Relaxed structures: Fd-3m Ge(110) on P-4m2 Si3Ge(112) [diamond structure (110)]

2 cells of Ge(110) on 1 of Si3Ge(112), with [001] along [1-10]; the film is strained by −3.1% and −3.3% in the plane and +2.4% along its normal. The learned potential PET-MAD placed the film on the substrate, for up to three pairs of terminations. DFT then relaxed up to 6 Å on each side of the interface, with the rest of the substrate held and the rest of the film rigid, and the same atoms of each slab alone.

The strained slab of Fd-3m Ge(110) alone (Ge44H4), relaxed in r2SCAN+rVV10:
48
Lattice="5.4703 0 0 0 7.7543 0 0 0 35.84" pbc="T T F"
Ge 1.025 3.843 6.889
Ge 1.025 7.72 6.889
Ge 2.276 1.905 7.705
Ge 2.276 5.782 7.705
Ge 4.065 1.901 9.338
Ge 0.053 3.839 9.25
Ge 4.065 5.778 9.338
Ge 0.053 7.716 9.25
Ge 2.75 1.899 11.403
Ge 1.327 3.838 11.353
Ge 2.75 5.776 11.403
Ge 1.327 7.715 11.353
Ge 4.082 1.896 13.427
Ge 0.027 3.835 13.427
Ge 4.082 5.773 13.427
Ge 0.027 7.712 13.427
Ge 2.762 1.896 15.475
Ge 1.347 3.835 15.475
Ge 2.762 5.773 15.475
Ge 1.347 7.712 15.475
Ge 4.082 1.896 17.523
Ge 0.027 3.835 17.523
Ge 4.082 5.773 17.523
Ge 0.027 7.712 17.523
Ge 2.762 1.896 19.571
Ge 1.347 3.835 19.571
Ge 2.762 5.773 19.571
Ge 1.347 7.712 19.571
Ge 4.082 1.896 21.62
Ge 0.027 3.835 21.62
Ge 4.082 5.773 21.62
Ge 0.027 7.712 21.62
Ge 2.762 1.897 23.665
Ge 1.347 3.836 23.664
Ge 2.762 5.775 23.665
Ge 1.347 7.713 23.664
Ge 4.077 1.898 25.709
Ge 0.029 3.836 25.709
Ge 4.077 5.775 25.709
Ge 0.029 7.713 25.709
Ge 2.753 1.9 27.747
Ge 1.353 3.839 27.746
Ge 2.753 5.777 27.747
Ge 1.353 7.716 27.746
H 3.72 1.902 28.944
H 0.39 3.836 28.947
H 3.72 5.779 28.944
H 0.39 7.713 28.947
